Relaxed surfaces of LuF3 (Pnma)

Miller indices refer to the conventional cell with roughly a = 6.1 Å, b = 6.8 Å, c = 4.5 Å. A slab's termination, or an adsorbate's site, needn't be the most stable one. Unless it was free, the lattice is the bulk crystal's, which may come from another functional.

A (010) slab with CO added as an adsorbate (CF48Lu16O), relaxed in r2SCAN with the first 44 atoms held:
66
Lattice="4.5141 6.0856 0 -4.5141 6.0856 0 0 0 27.8958" pbc="T T F"
F -0.749 2.09 6.391
F -1.508 5.133 6.391
F 3.006 5.133 6.391
F -0.749 8.176 6.391
F 1.636 2.816 7.506
F -3.893 5.859 7.506
F 0.621 5.859 7.506
F 1.636 8.901 7.506
Lu -0.292 3.817 7.624
Lu -1.965 6.859 7.624
Lu 2.549 6.859 7.624
Lu -0.292 9.902 7.624
F -0.682 2.036 8.934
F -1.575 5.079 8.934
F 2.939 5.079 8.934
F -0.682 8.122 8.934
F 0.661 4.017 9.72
F -2.918 7.06 9.72
F 1.596 7.06 9.72
F 0.661 10.103 9.72
Lu 0.223 2.232 11.012
F -1.743 3.22 11.026
Lu -2.48 5.274 11.012
Lu 2.034 5.274 11.012
F -0.514 6.262 11.026
F 4 6.262 11.026
Lu 0.223 8.317 11.012
F -1.743 9.305 11.026
F 0.625 4.047 12.267
F -2.882 7.09 12.267
F 1.632 7.09 12.267
F 0.625 10.133 12.267
F -0.625 2.039 13.129
F -1.632 5.081 13.129
F 2.882 5.081 13.129
F -0.625 8.124 13.129
F 1.743 2.866 14.37
Lu -0.223 3.854 14.384
F -4 5.909 14.37
F 0.514 5.909 14.37
Lu -2.034 6.897 14.384
Lu 2.48 6.897 14.384
F 1.743 8.952 14.37
Lu -0.223 9.94 14.384
F -0.665 2.058 15.677
F -1.599 5.119 15.67
F 2.907 5.101 15.666
F -0.657 8.151 15.676
F 0.676 4.028 16.475
F -2.945 7.112 16.472
F 1.584 7.09 16.46
F 0.67 10.139 16.456
Lu 1.973 5.296 17.746
Lu 0.255 2.255 17.83
F -1.656 3.293 17.826
Lu -2.556 5.326 17.75
Lu 0.302 8.356 17.761
F -0.606 6.311 17.88
F 3.933 6.25 17.876
F -1.609 9.366 17.909
F 0.767 4.026 19.013
F -2.954 7.024 19.017
F 1.537 7.033 18.999
F 0.786 10.066 19.018
C -0.737 1.982 20.264
O -1.056 1.897 21.336

A (010) slab with CO added as an adsorbate (CF48Lu16O), relaxed in r2SCAN with the first 44 atoms held:
66
Lattice="4.5141 6.0856 0 -4.5141 6.0856 0 0 0 27.8958" pbc="T T F"
F -0.749 2.09 6.391
F -1.508 5.133 6.391
F 3.006 5.133 6.391
F -0.749 8.176 6.391
F 1.636 2.816 7.506
F -3.893 5.859 7.506
F 0.621 5.859 7.506
F 1.636 8.901 7.506
Lu -0.292 3.817 7.624
Lu -1.965 6.859 7.624
Lu 2.549 6.859 7.624
Lu -0.292 9.902 7.624
F -0.682 2.036 8.934
F -1.575 5.079 8.934
F 2.939 5.079 8.934
F -0.682 8.122 8.934
F 0.661 4.017 9.72
F -2.918 7.06 9.72
F 1.596 7.06 9.72
F 0.661 10.103 9.72
Lu 0.223 2.232 11.012
F -1.743 3.22 11.026
Lu -2.48 5.274 11.012
Lu 2.034 5.274 11.012
F -0.514 6.262 11.026
F 4 6.262 11.026
Lu 0.223 8.317 11.012
F -1.743 9.305 11.026
F 0.625 4.047 12.267
F -2.882 7.09 12.267
F 1.632 7.09 12.267
F 0.625 10.133 12.267
F -0.625 2.039 13.129
F -1.632 5.081 13.129
F 2.882 5.081 13.129
F -0.625 8.124 13.129
F 1.743 2.866 14.37
Lu -0.223 3.854 14.384
F -4 5.909 14.37
F 0.514 5.909 14.37
Lu -2.034 6.897 14.384
Lu 2.48 6.897 14.384
F 1.743 8.952 14.37
Lu -0.223 9.94 14.384
F -0.656 2.065 15.672
F -1.596 5.106 15.678
F 2.918 5.109 15.675
F -0.656 8.154 15.669
F 0.678 4.054 16.459
F -2.937 7.076 16.469
F 1.583 7.093 16.459
F 0.689 10.143 16.467
Lu 0.293 2.268 17.756
Lu -2.537 5.306 17.813
Lu 1.969 5.311 17.764
Lu 0.29 8.356 17.756
F -1.648 3.249 17.896
F -0.617 6.322 17.86
F 3.885 6.318 17.898
F -1.647 9.346 17.865
F 0.76 3.989 19.004
F 1.489 7.026 19.01
F -3.022 7.065 19.009
F 0.705 10.067 19.004
O -1.558 5.068 20.304
C -1.145 5.014 21.352
